Relaxed structures: amorphous SiO2/HfO2 with an oxide layer of 75% Ba and 25% Sm

Each slab has the added oxide between SiO2 below and HfO2 above. Learned potentials melted, quenched and relaxed it. DFT then relaxed only its middle, for up to 12 steps.

A slab (Ba6Hf24O105Si24Sm2), relaxed in r2SCAN:
161
Lattice="10.5 0 0 0 10.5 0 0 0 30" pbc="T T F"
O 7.487 4.775 5.378
O 4.785 4.361 5.487
O 6.222 2.207 5.65
O 2.153 3.563 5.847
O 9.976 4.324 5.811
O 9.567 6.902 5.843
Si 6.265 3.812 5.936
O 0.274 1.742 6.137
Si 8.825 5.439 6.141
O 1.538 8.068 6.063
O 9.984 9.557 6.232
O 6.051 10.086 6.21
O 8.296 1.01 6.304
Si 0.625 3.317 6.381
Si 3.409 4.463 6.37
O 2.889 5.972 6.392
O 4.306 8.141 6.467
Si 6.728 1.001 6.634
Si 10.488 8.053 6.581
Si 9.77 0.587 6.724
Si 2.859 7.511 6.832
Si 5.507 8.925 7.213
O 6.395 3.799 7.557
O 8.242 5.737 7.627
O 6.797 7.999 7.651
O 0.604 3.731 7.935
O 3.838 4.085 7.904
O 0.049 7.833 8.233
O 9.853 0.628 8.331
O 6.477 1.127 8.262
Si 7.15 6.618 8.444
O 2.609 7.785 8.415
O 4.895 9.647 8.531
Si 5.287 4.387 8.566
O 5.663 5.964 8.632
Si 1.283 8.313 9.208
Si 5.785 0.192 9.379
O 1.321 9.927 9.445
Si 0.476 3.719 9.549
Si 0.183 0.599 9.724
O 9.45 4.311 9.847
O 0.776 2.112 9.94
O 7.943 6.688 9.865
O 5.395 3.784 10.054
O 6.875 9.795 10.265
O 1.491 4.543 10.401
O 4.728 0.774 10.484
O 7.47 2.243 10.586
O 1.105 7.594 10.642
Si 8.666 5.45 10.669
O 9.872 0.267 11.052
Si 6.546 3.391 11.206
O 3.689 8.914 11.302
Ba 3.177 3.07 11.444
O 3.565 6.066 11.436
O 7.494 4.713 11.527
O 5.844 7.498 11.48
Si 6.624 8.885 11.604
O 9.64 6.152 11.774
Si 4.25 7.476 11.809
Si 4.239 10.386 11.804
Si 0.46 7.089 12.011
Sm 8.115 0.904 12.12
O 8.01 8.831 12.369
O 5.79 2.9 12.514
O 5.704 9.934 12.521
O 3.285 0.693 12.736
O 10.47 8.354 12.909
O 1.427 6.22 12.988
Si 3.023 5.876 13.053
O 3.895 7.282 13.427
O 3.428 4.524 13.709
Si 9.055 8.618 13.65
O 8.295 2.056 14.072
Ba 9.352 4.675 14.185
O 9.087 10.133 14.262
O 8.611 7.451 14.597
Ba 1.491 0.628 14.672
Ba 5.553 2.977 15.072
Si 8.437 0.897 15.228
O 0.648 3.299 15.237
Ba 4.63 8.975 15.463
O 1.808 8.763 15.563
O 7.008 0.521 15.835
O 7.198 5.117 15.762
O 3.615 0.793 16.137
O 9.568 1.254 16.287
Hf 7.981 6.716 16.512
O 10.101 6.349 16.589
O 6.693 8.135 16.716
Hf 0.226 2.829 17.017
Hf 0.692 8.109 16.963
O 9.585 9.185 17.56
O 1.33 1.278 17.653
Hf 3.318 0.493 18.043
Sm 6.991 10.054 18.031
O 9.21 3.726 18.087
O 4.472 9.252 18.076
O 1.323 4.1 18.241
O 5.28 1.171 18.346
O 1.42 6.853 18.377
O 8.376 6.297 18.503
O 1.641 9.395 18.46
Hf 10.342 5.571 18.654
Hf 10.387 0.186 18.829
O 8.536 1.01 18.94
Ba 4.97 5.328 19.215
O 3.289 2.089 19.535
O 6.584 7.921 19.657
Hf 8.741 2.848 19.891
O 0.129 1.917 19.991
O 6.727 2.788 20.017
Hf 1.743 3.248 20.048
Hf 4.76 8.741 20.018
Hf 1.454 8.111 20.083
O 10.202 7.009 20.216
O 3.357 7.393 20.174
Hf 5.239 1.602 20.297
O 10.217 4.435 20.445
Hf 8.115 6.94 20.396
O 6.306 10.348 20.444
O 0.004 9.683 20.506
O 3.442 10.177 20.515
O 3.087 4.607 20.576
O 7.008 5.329 20.604
O 1.518 3.356 22.148
O 5.02 3.353 22.146
O 8.515 3.354 22.145
O 5.016 8.604 22.146
O 8.517 8.603 22.149
O 1.522 8.605 22.152
O 1.518 0.633 22.344
O 5.016 0.632 22.345
O 8.517 0.63 22.342
O 1.518 5.884 22.343
O 5.018 5.881 22.34
O 8.518 5.882 22.343
Hf 3.268 4.769 22.629
Hf 6.767 4.769 22.629
Hf 10.267 4.771 22.63
Hf 3.266 10.018 22.634
Hf 6.765 10.019 22.631
Hf 10.267 10.02 22.633
Hf 1.517 2.106 23.733
Hf 5.017 2.106 23.733
Hf 8.516 2.107 23.73
Hf 1.519 7.355 23.735
Hf 5.018 7.356 23.731
Hf 8.518 7.356 23.734
O 3.268 3.401 24.104
O 6.767 3.403 24.107
O 10.264 3.403 24.104
O 3.271 8.651 24.11
O 6.765 8.652 24.105
O 10.266 8.652 24.108
O 3.265 0.96 24.159
O 6.768 0.961 24.155
O 10.267 0.961 24.157
O 3.269 6.208 24.155
O 6.768 6.21 24.155
O 10.269 6.21 24.157

A slab (Ba6Hf24O105Si24Sm2), relaxed in r2SCAN:
161
Lattice="10.5 0 0 0 10.5 0 0 0 30" pbc="T T F"
O 8.751 1.072 5.384
O 0.899 1.515 5.5
O 9.747 3.645 5.591
O 7.981 8.925 5.661
O 6.188 0.344 5.861
O 3.649 1.097 5.915
O 9.071 6.394 5.867
Si 9.928 2.061 5.971
Si 7.746 10.481 6.101
O 7.373 4.471 6.24
Si 8.949 4.845 6.373
Si 2.13 1.106 6.499
Si 8.864 7.868 6.543
O 10.311 8.581 6.622
Si 5.07 1.144 6.714
O 5.533 2.681 6.88
O 1.906 10.106 7.075
Si 6.373 3.944 7.39
O 9.815 1.931 7.6
O 2.064 2.247 7.632
O 8.029 0.079 7.707
O 5.334 5.141 7.731
Si 0.784 9.171 7.759
O 9.45 4.824 7.93
O 8.181 7.773 8.028
O 4.922 0.519 8.214
O 1.421 7.861 8.444
Si 9.256 0.728 8.539
O 7.304 3.575 8.684
O 10.433 10.126 8.771
O 3.167 4.187 8.881
Si 4.35 5.271 9
Si 2.384 2.801 9.096
O 3.718 6.763 9.079
Si 8.488 4.548 9.231
O 3.359 9.435 9.495
Si 4.163 0.319 9.611
Si 8.118 7.411 9.575
Si 2.675 7.929 9.585
O 7.678 5.883 9.682
O 8.66 1.326 9.886
O 3.221 1.63 9.879
O 0.997 2.886 9.908
O 5.03 4.857 10.399
O 7.304 8.56 10.441
O 9.353 4.13 10.536
O 9.439 7.58 10.6
O 5.14 0.289 10.917
O 2.206 7.799 11.086
Si 0.084 3.262 11.172
Si 8.814 1.009 11.451
Si 8.565 8.672 11.503
O 9.432 10.025 11.62
O 5.431 2.711 11.892
Si 4.982 4.276 11.91
O 9.924 2.027 12.007
Si 5.78 1.176 12.129
O 7.399 1.039 12.181
O 0.975 4.038 12.238
O 3.508 4.312 12.58
Ba 0.703 6.555 12.574
O 6.082 5.158 12.669
O 8.174 8.265 12.98
Ba 2.576 10.2 13.06
Si 2.19 3.724 13.433
O 5.214 0.531 13.487
O 2.174 2.17 13.741
O 1.28 8.316 14.232
O 9.109 6.3 14.345
Hf 7.019 5.392 14.366
Si 8.453 7.782 14.524
O 1.823 4.824 14.558
O 7.807 3.717 14.841
Si 5.157 0.432 15.169
O 7.081 7.44 15.258
O 9.374 8.869 15.309
O 5.542 5.13 15.546
Si 0.559 8.892 15.541
O 4.011 9.83 15.47
O 4.406 1.809 15.642
O 0.876 10.47 15.695
O 6.638 0.517 15.816
Ba 9.134 1.466 15.901
Ba 3.379 6.127 16.25
Sm 5.962 3.161 16.496
Ba 9.987 5.097 16.532
Sm 2.52 1.115 16.692
O 0.876 7.978 16.83
O 0.739 2.73 17.107
O 8.037 3.439 17.421
O 4.044 3.905 17.498
Ba 7.365 8.909 17.644
O 9.688 9.717 18.571
O 2.369 9.771 18.624
O 5.301 10.184 18.616
O 9.574 6.964 18.654
O 5.529 7.338 18.735
O 2.538 7.173 18.839
O 2.484 1.809 18.922
Hf 0.619 8.392 18.881
O 9.367 1.741 18.981
O 5.899 2.435 19.004
Hf 0.632 2.871 19.089
Hf 4.065 8.715 19.207
Hf 7.888 3.179 19.34
Hf 3.952 3.293 19.326
O 2.013 4.313 19.587
O 9.751 4.277 19.62
O 7.343 5.016 19.918
O 7.496 10.026 20.225
Hf 5.846 0.679 20.343
Hf 9.331 0.275 20.363
O 4.381 4.932 20.364
Hf 9.209 6.089 20.364
Hf 5.907 6.319 20.409
Hf 2.311 0.454 20.5
Hf 2.522 6.019 20.457
O 0.673 9.708 20.616
O 0.633 6.951 20.786
O 4.077 9.931 20.795
O 0.693 1.831 20.884
O 4.094 1.955 20.939
O 4.097 7.368 20.941
O 7.613 1.943 20.959
O 7.649 7.282 20.956
O 2.374 0.766 22.568
O 5.878 0.764 22.569
O 9.373 0.771 22.57
O 2.372 6.014 22.573
O 5.874 6.015 22.57
O 9.38 6.021 22.575
O 2.375 3.292 22.765
O 5.877 3.291 22.764
O 9.376 3.299 22.761
O 2.375 8.54 22.767
O 5.877 8.541 22.765
O 9.377 8.547 22.764
Hf 0.623 2.18 23.051
Hf 4.125 2.178 23.052
Hf 7.627 2.179 23.054
Hf 0.625 7.428 23.059
Hf 4.125 7.427 23.056
Hf 7.628 7.43 23.055
Hf 2.375 4.763 24.156
Hf 5.876 4.763 24.154
Hf 9.377 4.764 24.156
Hf 2.377 10.014 24.153
Hf 5.878 10.014 24.154
Hf 9.377 10.017 24.154
O 0.624 0.809 24.523
O 4.125 0.807 24.525
O 7.624 0.807 24.529
O 0.626 6.058 24.535
O 4.124 6.056 24.528
O 7.623 6.057 24.526
O 0.624 3.615 24.58
O 4.126 3.615 24.578
O 7.628 3.615 24.582
O 0.626 8.868 24.583
O 4.126 8.866 24.579
O 7.627 8.866 24.581

A slab (Ba6Hf24O105Si24Sm2), relaxed in r2SCAN:
161
Lattice="10.5 0 0 0 10.5 0 0 0 30" pbc="T T F"
O 8.5 3.417 5.064
O 6.526 1.433 5.583
Si 7.221 2.867 5.984
O 3.839 0.305 6.152
O 5.876 3.805 6.197
Si 5.399 0.698 6.549
Si 9.366 3.855 6.454
O 9.153 5.465 6.606
O 0.466 3.497 6.674
O 6.089 9.77 6.817
O 1.533 9.385 7.004
Si 2.679 0.043 7.3
O 8.234 2.994 7.336
O 3.312 3.668 7.297
O 7.688 7.738 7.394
O 1.906 1.447 7.532
Si 4.943 3.433 7.508
Si 1.785 3.06 7.599
O 5.182 1.82 7.739
Si 8.811 6.591 7.727
O 10.291 7.312 7.919
Si 6.584 8.789 7.984
Si 1.046 8.331 8.182
O 2.461 7.602 8.626
O 5.242 8.067 8.607
O 3.459 9.999 8.646
O 5.672 4.279 8.687
O 8.081 5.749 8.925
O 7.314 9.8 9.033
O 1.367 3.552 9.095
Si 3.756 8.474 9.178
O 0.505 9.265 9.396
Si 6.874 4.892 9.67
O 7.087 1.3 10.378
Si 7.517 10.282 10.536
O 3.448 2.985 10.56
Si 1.929 3.572 10.582
O 7.548 3.713 10.567
O 3.634 8.411 10.792
O 6.296 5.84 10.879
Si 0.03 9.574 10.87
O 9.092 10.286 10.948
O 0.916 2.601 11.395
Si 7.14 2.436 11.51
O 1.886 4.911 11.529
O 1.062 0.04 11.644
O 10.423 8.126 11.552
O 6.66 9.464 11.61
Si 4.083 2.652 12.032
O 5.607 2.252 12.109
O 8.646 6.291 12.091
Si 1.345 1.414 12.436
Si 7.012 5.921 12.38
Si 3.544 8.146 12.395
O 3.01 1.538 12.632
O 8.217 2.118 12.643
O 3.539 6.561 12.681
Si 9.442 7.563 12.7
O 3.997 4.012 12.882
Si 2.853 5.146 12.876
Si 6.475 8.836 13.145
O 4.713 8.957 13.137
Ba 9.8 4.11 13.161
O 6.387 7.186 13.151
O 8.414 8.636 13.248
O 2.182 8.662 13.156
O 7.136 4.615 13.268
O 0.531 1.665 13.77
O 0.03 7.071 13.854
Sm 8.883 0.367 14.023
O 1.999 4.823 14.232
Si 1.083 8.305 14.342
O 6.675 9.829 14.41
O 0.165 9.552 14.707
Ba 3.5 0.113 14.864
O 4.184 5.44 15.631
Ba 6.805 3.478 15.666
Si 2.917 4.456 15.66
O 1.884 7.856 15.653
O 8.524 1.449 15.847
O 3.035 2.843 15.773
O 5.282 1.292 16.202
Ba 0.325 2.373 16.753
O 2.038 4.902 16.96
Ba 9.909 7.331 17.015
O 9.299 4.828 17.104
Ba 6.862 10.164 17.081
Sm 3.203 6.905 17.166
O 2.54 0.544 17.354
Hf 4.058 2.06 17.498
O 5.322 3.67 17.675
O 1.233 6.576 18.672
O 3.686 8.515 18.786
O 8.143 8.593 18.799
O 0.137 1.055 18.933
O 7.314 6.003 18.864
O 3.23 3.193 19.008
O 4.037 5.82 19.038
O 7.561 3.446 19.085
Hf 9.082 4.737 19.052
O 0.575 9.03 19.084
Hf 2.4 10.088 19.14
O 4.371 0.873 19.234
O 0.428 3.752 19.152
O 7.609 0.715 19.293
Hf 5.837 4.697 19.329
Hf 2.14 4.872 19.401
Hf 9.305 10.132 19.646
O 9.463 6.349 20.251
Hf 7.498 7.459 20.435
Hf 0.694 7.502 20.526
Hf 3.758 2.149 20.645
Hf 0.441 2.222 20.593
Hf 7.655 2.158 20.627
Hf 4.117 7.411 20.583
O 2.131 0.946 20.663
O 5.789 6.145 20.838
O 5.681 3.19 20.883
O 2.277 6.209 20.931
O 9.213 3.516 21.02
O 5.808 8.652 20.967
O 2.375 8.781 21.019
O 9.337 0.995 21.147
O 2.174 3.515 21.127
O 9.273 8.725 21.113
O 0.515 2.319 22.717
O 4.013 2.311 22.719
O 7.509 2.315 22.721
O 0.513 7.568 22.718
O 4.014 7.563 22.71
O 7.514 7.567 22.714
O 0.512 4.846 22.915
O 4.013 4.837 22.906
O 7.515 4.841 22.909
O 0.515 10.095 22.904
O 4.015 10.09 22.912
O 7.516 10.094 22.907
Hf 2.261 3.726 23.201
Hf 5.764 3.722 23.2
Hf 9.264 3.729 23.202
Hf 2.264 8.977 23.196
Hf 5.765 8.976 23.196
Hf 9.265 8.978 23.197
Hf 0.516 1.062 24.299
Hf 4.014 1.06 24.303
Hf 7.515 1.06 24.302
Hf 0.515 6.316 24.303
Hf 4.015 6.31 24.294
Hf 7.515 6.313 24.297
O 2.26 2.354 24.675
O 5.76 2.355 24.679
O 9.266 2.354 24.672
O 2.266 5.165 24.726
O 5.764 5.164 24.72
O 9.262 5.165 24.731
O 2.266 7.606 24.669
O 5.763 7.605 24.668
O 9.264 7.607 24.67
O 2.263 10.412 24.725
O 5.767 10.413 24.724
O 9.265 10.412 24.725

A slab (Ba6Hf24O105Si24Sm2), relaxed in r2SCAN:
161
Lattice="10.5 0 0 0 10.5 0 0 0 30" pbc="T T F"
O 1.021 2.878 5.507
O 8.848 3.365 5.487
O 9.662 0.844 5.637
O 8.934 8.699 5.634
O 3.728 3.622 5.672
O 1.872 5.429 5.694
O 8.555 5.945 5.716
O 5.6 1.878 5.975
Si 10.038 2.383 6.027
O 6.349 4.383 5.969
Si 2.183 3.877 6.102
Si 7.954 4.515 6.233
O 3.03 7.819 6.321
Si 5.149 3.364 6.421
Si 9.135 7.288 6.436
Si 8.817 10.15 6.369
O 4.617 9.996 6.489
O 7.244 10.468 6.486
Si 1.817 6.752 6.649
O 0.26 7.228 6.613
Si 5.798 0.552 6.866
Si 4.233 8.568 7.156
O 5.679 7.827 7.351
O 10.024 2.492 7.655
O 2.139 3.711 7.723
O 8.171 4.303 7.848
O 8.223 7.359 7.795
O 9.385 9.998 7.87
O 4.959 3.397 8.048
O 2.187 6.271 8.16
O 5.723 0.973 8.448
Si 6.803 7.678 8.52
O 3.143 0.914 8.637
Si 9.48 3.697 8.597
O 0.044 4.913 8.699
O 3.749 8.803 8.67
O 1.15 9.013 8.668
Si 1.66 4.864 8.756
Si 4.489 1.946 8.867
Si 10.202 9.527 9.152
Si 2.567 9.905 9.153
O 6.288 6.421 9.393
O 6.899 8.958 9.533
O 0.061 0.548 9.688
O 9.291 2.904 10.054
O 2.23 4.651 10.243
O 9.393 8.731 10.269
O 4.591 2.219 10.428
O 8.113 0.552 10.63
Si 9.508 1.385 10.578
O 8.453 5.52 10.632
Si 6.891 5.691 10.713
Si 7.955 9.426 10.659
O 2.266 10.196 10.768
O 6.148 4.274 11.004
O 1.973 2.294 11.204
Si 5.24 3.114 11.653
Si 2.321 3.821 11.652
Si 1.477 0.863 11.764
O 10.312 1.211 12.003
O 6.494 6.632 12.013
O 7.643 9.024 12.17
O 3.86 3.841 12.251
O 5.954 2.106 12.643
Ba 9.306 4.775 12.733
O 1.389 4.402 12.81
Ba 4.469 10.366 12.799
Si 7.06 7.737 13.058
O 1.989 0.454 13.209
O 5.859 8.455 13.847
O 8.08 7.127 14.144
Ba 7.279 0.951 14.7
O 8.127 3.965 14.878
Ba 3.114 4.862 14.859
O 4.858 0.691 15.117
O 5.333 3.951 15.389
Ba 1.141 0.661 15.578
O 4.042 7.376 15.755
Si 6.866 4.087 15.891
Sm 6.285 7.678 15.947
Ba 9.687 5.813 16.49
O 2.317 2.582 16.593
O 7.258 9.519 16.637
Sm 4.58 1.993 16.715
O 7.045 5.566 16.66
O 1.862 6.357 16.719
O 2.116 9.114 16.721
O 6.965 2.671 16.773
Si 2.856 7.666 16.772
O 0.687 0.73 18.33
O 5.856 0.858 18.418
O 0.636 4.327 18.386
O 8.631 7.329 18.351
O 3.331 7.644 18.386
O 6.035 7.724 18.41
O 3.227 0.814 18.488
O 8.404 0.833 18.556
O 5.896 4.212 18.625
O 3.18 4.275 18.587
O 8.456 4.251 18.553
Hf 7.101 9.66 18.624
Hf 1.884 2.574 18.669
O 0.797 7.761 18.68
Hf 1.813 9.572 18.849
Hf 7.145 2.539 18.883
Hf 1.843 5.937 18.909
Hf 7.095 5.929 18.87
Hf 9.781 0.773 20.008
Hf 9.742 7.725 20.02
Hf 4.605 7.764 20.043
Hf 4.509 0.772 20.074
O 0.405 2.497 20.146
Hf 4.512 4.237 20.102
Hf 9.783 4.23 20.063
O 5.629 9.531 20.161
O 0.383 5.947 20.338
O 5.636 6.039 20.325
O 8.351 9.394 20.333
O 0.369 9.574 20.284
O 5.656 2.46 20.354
O 3.108 9.46 20.442
O 3.096 2.496 20.464
O 8.398 2.519 20.526
O 8.342 5.981 20.525
O 3.122 6.056 20.504
O 4.247 0.747 22.176
O 9.494 0.744 22.156
O 4.245 4.246 22.175
O 9.494 4.239 22.16
O 4.247 7.741 22.174
O 9.495 7.745 22.158
O 1.719 0.743 22.363
O 6.966 0.741 22.36
O 1.72 4.24 22.366
O 6.965 4.242 22.353
O 1.721 7.745 22.365
O 6.966 7.74 22.35
Hf 8.083 2.492 22.638
Hf 8.085 5.991 22.638
Hf 8.083 9.491 22.637
Hf 2.837 2.491 22.661
Hf 2.838 5.993 22.659
Hf 2.835 9.494 22.658
Hf 0.242 0.741 23.746
Hf 0.246 4.239 23.748
Hf 0.246 7.742 23.746
Hf 5.502 0.739 23.757
Hf 5.502 4.241 23.755
Hf 5.504 7.739 23.753
O 4.208 2.495 24.135
O 9.452 2.491 24.113
O 4.206 5.993 24.134
O 9.453 5.992 24.112
O 4.206 9.494 24.13
O 9.45 9.497 24.112
O 1.394 2.489 24.182
O 6.65 2.492 24.171
O 1.393 5.991 24.175
O 6.651 5.991 24.169
O 1.391 9.492 24.179
O 6.65 9.485 24.171

A slab (Ba6Hf24O105Si24Sm2), relaxed in r2SCAN:
161
Lattice="10.5 0 0 0 10.5 0 0 0 30" pbc="T T F"
O 0.058 4.29 5.366
O 0.013 8.662 5.358
O 8.322 10.027 5.437
O 9.067 2.102 5.474
O 1.52 6.485 5.609
O 8.272 7.332 5.632
O 2.605 4.09 5.731
O 2.578 8.879 5.698
O 6.614 1.457 5.755
O 8.034 4.657 5.828
Si 9.26 3.594 6.035
Si 9.034 8.709 6.007
Si 8.101 0.973 6.111
Si 1.323 4.971 6.106
Si 1.286 8.006 6.086
O 4.821 10.1 6.121
O 4.25 2.17 6.215
O 4.728 7.453 6.252
Si 3.943 8.838 6.548
Si 5.319 1.043 6.611
Si 3.852 3.66 6.643
O 4.949 4.838 6.553
Si 8.076 6.075 6.635
Si 5.199 6.271 7.258
O 6.773 6.34 7.519
O 9.126 8.83 7.632
O 8.233 0.871 7.733
O 9.481 3.463 7.652
O 1.112 4.947 7.734
O 9.29 6.03 7.717
O 1.049 8.034 7.699
O 3.565 8.89 8.127
O 5.707 0.946 8.201
O 3.523 3.583 8.203
Si 10.117 4.784 8.356
Si 10.39 8.672 8.634
O 4.507 6.543 8.705
Si 7.152 0.854 8.952
O 1.491 1.993 8.98
O 0.492 10.094 9.061
Si 3.818 7.831 9.369
Si 2.686 3.051 9.476
Si 0.667 0.934 9.893
O 10.099 4.726 9.893
O 7.055 10.09 9.911
O 7.397 2.148 10.023
O 9.969 7.869 9.977
O 9.728 1.518 10.241
O 2.375 4.477 10.167
O 2.596 7.205 10.289
O 4.893 8.549 10.328
O 3.388 2.12 10.629
O 7.437 7.754 10.785
Si 6.371 8.964 10.892
Si 2.387 5.757 11.141
Si 8.654 2.238 11.157
O 1.351 0.676 11.331
Si 8.994 7.703 11.29
Si 9.974 4.997 11.462
O 8.934 6.154 11.802
O 9.249 3.591 11.861
O 0.903 5.66 11.868
Ba 5.511 1.482 11.957
Si 2.494 1.619 12.04
O 3.439 5.796 12.347
O 8.131 1.432 12.448
O 6.18 9.366 12.396
O 9.443 8.674 12.486
O 2.075 3.03 12.643
O 3.331 0.622 12.954
Ba 2.385 8.552 13.382
O 5.134 3.658 13.472
Ba 6.059 6.91 13.546
Hf 3.136 4.303 13.944
Si 7.83 1.424 14.097
O 6.316 0.969 14.289
O 8.459 7.093 14.639
Hf 9.262 8.908 14.551
O 8.854 0.371 14.737
O 7.993 2.888 14.74
O 1.936 5.88 14.719
O 4.408 8.384 14.811
O 0.555 9.154 15.19
O 2.209 3.169 15.294
Hf 6.11 3.716 15.268
O 4.335 4.769 15.551
Sm 4.905 10.409 15.689
O 10.102 4.822 15.876
Si 1.067 5.561 16.044
O 7.064 5.292 16.142
Ba 10.356 2.211 16.183
O 5.374 2.395 16.477
Hf 8.765 6.249 16.506
O 3.226 0.984 16.626
O 0.479 6.939 16.688
O 8.783 8.535 16.676
Hf 3.383 3.118 16.959
Ba 4.074 6.942 16.991
O 1.938 4.902 17.262
Hf 0.457 8.901 17.328
O 5.997 9.437 17.418
O 2.362 8.912 17.701
O 0.512 0.381 17.796
O 4.526 4.336 18.203
Hf 7.75 9.375 18.345
O 8.437 0.749 18.427
Hf 2.538 0.401 18.471
O 2.465 2.442 18.591
O 9.268 6.032 18.577
Ba 6.159 1.871 18.921
O 10.18 2.83 19.129
O 9.762 8.922 19.086
Sm 0.74 4.766 19.267
O 4.263 10.467 19.321
O 7.287 7.813 19.545
O 4.509 6.992 19.621
Hf 10.048 1.007 19.708
Hf 4.557 5.046 19.977
Hf 5.14 8.892 20.12
O 1.457 0.026 20.221
Hf 9.226 7.283 20.186
O 6.7 10.213 20.231
O 6.384 3.924 20.297
O 0.713 6.852 20.537
O 2.704 4.473 20.6
O 8.673 1.12 21.374
O 3.692 9.239 21.614
O 0.616 1.729 21.654
O 0.261 4.745 21.757
O 8.605 5.995 21.824
O 5.188 5.209 21.94
O 8.777 8.826 21.88
O 6.093 8.583 22.021
Hf 1.982 0.033 22.221
Hf 1.696 3.378 22.186
Hf 6.68 3.691 22.207
Hf 7.122 10.429 22.289
O 5.985 1.769 22.362
Hf 1.588 6.64 22.443
O 1.13 8.608 22.558
O 3.009 1.929 22.713
Hf 7.26 7.112 22.969
Hf 9.68 1.614 23.131
O 2.624 4.835 23.192
O 8.313 3.109 23.253
Hf 9.468 4.922 23.349
Hf 4.468 8.749 23.424
Hf 9.852 8.892 23.59
O 0.5 0.164 23.742
O 7.19 5.185 23.655
O 3.171 7.162 23.65
O 8.502 0.07 23.797
Hf 4.595 1.519 23.794
O 0.276 3.302 23.774
Hf 4.478 5.422 23.755
O 0.051 6.582 23.835
O 5.786 10.33 23.915
O 3.273 10.311 23.954
O 5.556 7.135 24.188
O 4.925 3.469 24.269
O 8.319 7.87 24.362

A slab (Ba6Hf24O105Si24Sm2), relaxed in r2SCAN:
161
Lattice="10.5 0 0 0 10.5 0 0 0 29" pbc="T T F"
O 4.976 3.59 5.001
O 7.311 4.863 5.053
O 5.118 6.359 5.061
O 6.064 8.851 5.114
O 5.819 0.955 5.202
O 8.28 0.032 5.334
O 8.697 2.614 5.307
O 0.345 1.408 5.38
O 3.318 1.573 5.48
Si 5.746 4.946 5.518
O 3.46 8.271 5.716
Si 6.719 10.214 5.738
Si 4.845 2.131 5.753
O 9.864 5.05 5.811
Si 5.002 7.804 5.791
Si 9.296 1.217 5.883
Si 8.514 4.124 5.865
Si 1.825 1.175 6.058
O 1.703 10.051 6.063
O 1.164 7.209 6.268
Si 2.095 8.552 6.543
Si 0.31 5.913 6.842
O 5.679 4.941 7.15
O 1.847 2.175 7.346
O 5.481 2.404 7.263
O 7.958 3.794 7.362
O 5.318 7.782 7.391
O 6.62 9.999 7.375
O 9.252 0.925 7.513
O 1.253 4.799 7.575
Si 6.4 3.652 7.834
O 9.771 6.56 7.868
O 2.117 8.838 8.142
Si 1.799 3.466 8.324
Si 5.643 9.071 8.325
O 8.858 8.914 8.542
O 4.357 10.012 8.642
Si 8.83 0.061 8.858
O 3.212 3.875 8.872
Si 9.542 7.574 9.091
Si 2.987 9.459 9.327
O 6.486 3.787 9.406
O 7.553 0.694 9.712
O 0.89 3.108 9.705
O 6.233 8.511 9.705
Ba 8.898 4.325 9.828
O 8.306 6.816 9.829
O 2.214 0.244 9.903
O 10.084 0.21 9.857
O 0.373 7.565 9.972
O 2.939 8.256 10.441
Ba 4.367 5.107 10.67
Si 7.186 7.638 10.7
Si 0.867 0.119 10.787
Si 6.989 1.365 11.152
O 5.414 1.863 11.19
Si 1.479 7.84 11.183
Si 1.265 2.874 11.306
O 8.181 2.447 11.534
O 6.409 6.565 11.545
O 8.152 8.637 11.536
O 2.861 2.983 11.684
O 0.929 9.309 11.735
O 0.836 1.375 11.778
O 0.049 3.721 12.034
O 1.599 6.711 12.239
Si 4.155 1.988 12.317
O 7.003 0.285 12.366
Si 9.106 3.139 12.784
O 3.55 0.641 12.872
Si 7.757 9.445 12.903
O 8.292 4.457 13.192
O 4.881 2.909 13.467
O 4.609 5.498 13.617
Sm 6.803 6.156 13.787
O 6.721 8.551 13.764
O 9.473 2.14 13.939
O 9.007 9.702 13.854
Ba 0.793 0.147 14.28
Si 4.385 4.156 14.459
Ba 0.468 6.021 14.676
Ba 4.784 9.995 14.85
O 2.854 3.819 14.865
O 8.519 6.629 15.067
O 5.468 4.295 15.743
Sm 8.33 8.634 15.806
Ba 8.016 2.931 15.906
O 0.241 8.327 16.197
O 6.399 0.915 16.276
O 0.609 1.449 16.363
Hf 2.125 2.862 16.501
O 6.233 8.232 16.531
O 3.566 1.431 16.574
O 0.697 4.375 16.621
O 3.284 4.012 17.731
Hf 5.168 1.008 17.776
Hf 5.293 4.659 17.796
O 4.044 9.631 17.908
O 9.145 9.817 17.86
O 9.321 2.86 18.061
O 4.409 6.489 18.084
O 9.839 6.362 18.174
Hf 0.19 8.292 18.162
Hf 10.35 1.157 18.256
Hf 5.515 8.24 18.315
O 7.056 5.345 18.35
Hf 0.103 4.355 18.543
O 5.336 2.804 18.576
O 1.393 2.489 18.682
O 1.156 10.123 18.775
O 6.36 10.252 18.911
O 1.919 7.759 18.983
O 7.062 7.91 19.534
Hf 3.184 3.052 19.573
Hf 8.339 6.29 19.579
Hf 2.904 9.703 19.577
O 1.744 4.793 19.714
Hf 3.077 6.286 19.666
Hf 8.125 9.779 19.689
O 3.753 1.068 19.873
O 9.517 8.174 20.029
O 9.394 0.846 20.056
O 4.362 4.679 20.092
O 4.184 8.123 20.14
O 9.412 4.709 20.159
O 2.989 6.351 21.75
O 8.236 6.356 21.75
O 2.986 9.867 21.747
O 8.235 9.866 21.746
O 2.986 2.858 21.755
O 8.237 2.854 21.754
O 5.512 2.853 21.944
O 0.259 6.353 21.947
O 0.259 9.858 21.944
O 5.509 9.852 21.947
O 0.262 2.856 21.953
O 5.51 6.349 21.951
Hf 4.393 1.103 22.236
Hf 9.643 1.106 22.238
Hf 4.394 4.6 22.241
Hf 9.645 4.603 22.242
Hf 4.399 8.101 22.237
Hf 9.646 8.106 22.234
Hf 1.73 2.854 23.341
Hf 6.977 2.85 23.336
Hf 1.731 6.353 23.332
Hf 6.982 6.35 23.335
Hf 1.73 9.858 23.331
Hf 6.982 9.855 23.332
O 3.019 1.106 23.709
O 8.268 1.103 23.711
O 3.021 4.605 23.713
O 8.269 4.605 23.71
O 3.023 8.107 23.703
O 8.274 8.107 23.703
O 0.578 1.103 23.765
O 5.826 1.103 23.762
O 0.581 4.607 23.767
O 5.829 4.599 23.766
O 0.584 8.106 23.756
O 5.834 8.101 23.762
